Relaxed structures: Zn0.375Cd0.625Se/CdSe on CdSe(001)

Each layer is strained to the substrate's lattice, and an alloy is one quasirandom cell.

Bulk Zn0.375Cd0.625Se, strained in its (001) plane (Zn0.375Cd0.625Se), relaxed in r2SCAN+rVV10:
{"group": "Pm", "cell": {"a": 8.648, "b": 8.648, "c": 11.362, "beta": 90.0}, "sites": [["Cd", "1a", 0.4965, 0, 0.0684], ["Cd", "1b", 0.0048, 0.5, 0.0692], ["Cd", "1b", 0.4928, 0.5, 0.5562], ["Cd", "1b", 0.496, 0.5, 0.0689], ["Cd", "2c", 0.2453, 0.2446, 0.8054], ["Cd", "2c", 0.7546, 0.2447, 0.3167], ["Cd", "2c", 0.7564, 0.2448, 0.8076], ["Se", "1a", 0.2363, 0, 0.9437], ["Se", "1a", 0.2497, 0, 0.4389], ["Se", "1a", 0.7496, 0, 0.4539], ["Se", "1a", 0.7647, 0, 0.9501], ["Se", "1b", 0.2348, 0.5, 0.4267], ["Se", "1b", 0.2504, 0.5, 0.9317], ["Se", "1b", 0.7504, 0.5, 0.9384], ["Se", "1b", 0.7622, 0.5, 0.4427], ["Se", "2c", 0.0013, 0.2502, 0.6662], ["Se", "2c", 0.0134, 0.236, 0.1911], ["Se", "2c", 0.486, 0.2499, 0.2028], ["Se", "2c", 0.5003, 0.2362, 0.6779], ["Zn", "1a", 0.0041, 0, 0.5562], ["Zn", "1a", 0.0049, 0, 0.069], ["Zn", "1a", 0.4954, 0, 0.5577], ["Zn", "1b", 0.004, 0.5, 0.5547], ["Zn", "2c", 0.2444, 0.2443, 0.3189]]}

A superlattice of the two layers (39 Cd, 48 Se and 9 Zn atoms), relaxed in r2SCAN:
96
Lattice="8.6479 0 0 0 8.6479 0 0 0 35.388" pbc="T T T"
Zn 0 0.073 0.721
Cd 4.324 0.052 0.741
Cd 0 4.288 0.725
Cd 4.324 4.275 0.755
Se 2.033 0.123 2.116
Se 6.615 0.123 2.116
Se 2.154 4.198 2.264
Se 6.494 4.198 2.264
Cd 2.112 6.528 3.548
Cd 6.536 6.528 3.548
Zn 2.108 2.113 3.583
Zn 6.539 2.113 3.583
Se 4.324 2.028 4.804
Se 0 2.156 4.949
Se 4.324 6.592 4.977
Se 0 6.484 5.112
Zn 0 0.033 6.282
Zn 4.324 0.032 6.255
Zn 0 4.285 6.297
Cd 4.324 4.261 6.272
Se 2.165 0.008 7.525
Se 6.483 0.008 7.525
Se 2.043 4.324 7.66
Se 6.605 4.324 7.66
Cd 2.113 2.116 9.11
Cd 6.535 2.116 9.11
Cd 2.116 6.542 9.132
Cd 6.532 6.542 9.132
Se 4.324 2.16 10.538
Se 4.324 6.491 10.611
Se 0 2.029 10.687
Se 0 6.619 10.754
Zn 0 0.037 12.13
Cd 4.324 0.037 12.102
Cd 0 4.294 12.081
Cd 4.324 4.29 12.088
Se 2.058 0.108 13.509
Se 6.59 0.108 13.509
Se 2.161 4.206 13.601
Se 6.487 4.206 13.601
Zn 2.141 2.13 14.933
Zn 6.507 2.13 14.933
Cd 2.14 6.508 14.929
Cd 6.508 6.508 14.929
Se 0 2.149 16.24
Se 4.324 2.134 16.192
Se 4.324 6.495 16.404
Se 0 6.485 16.458
Cd 4.324 4.255 17.81
Cd 0 0.06 17.881
Cd 4.324 0.061 17.855
Cd 0 4.251 17.866
Se 2.17 0.024 19.393
Se 6.478 0.024 19.393
Se 2.178 4.291 19.369
Se 6.47 4.291 19.369
Cd 2.167 2.164 20.939
Cd 6.481 2.164 20.939
Cd 2.167 6.476 20.877
Cd 6.481 6.476 20.877
Se 0 6.482 22.41
Se 4.324 6.483 22.42
Se 0 2.163 22.454
Se 4.324 2.163 22.464
Cd 0 4.335 23.964
Cd 4.324 4.336 23.969
Cd 0 8.635 23.961
Cd 4.324 8.635 23.967
Se 2.161 0 25.496
Se 6.486 0 25.496
Se 2.161 4.327 25.494
Se 6.487 4.327 25.494
Cd 2.165 2.166 27.025
Cd 6.482 2.166 27.025
Cd 2.166 6.486 27.021
Cd 6.482 6.486 27.021
Se 0 6.483 28.538
Se 0 2.17 28.553
Se 4.324 2.177 28.568
Se 4.324 6.477 28.553
Cd 0 4.336 30.079
Cd 4.324 4.336 30.114
Cd 0 8.642 30.062
Cd 4.324 8.643 30.071
Se 2.144 4.353 31.634
Se 6.504 4.353 31.634
Se 2.158 8.626 31.59
Se 6.49 8.626 31.59
Cd 2.132 2.148 33.096
Cd 6.516 2.148 33.096
Cd 2.13 6.51 33.185
Cd 6.518 6.51 33.185
Se 4.324 2.169 34.561
Se 0 2.061 34.657
Se 4.324 6.483 34.683
Se 0 6.611 34.781
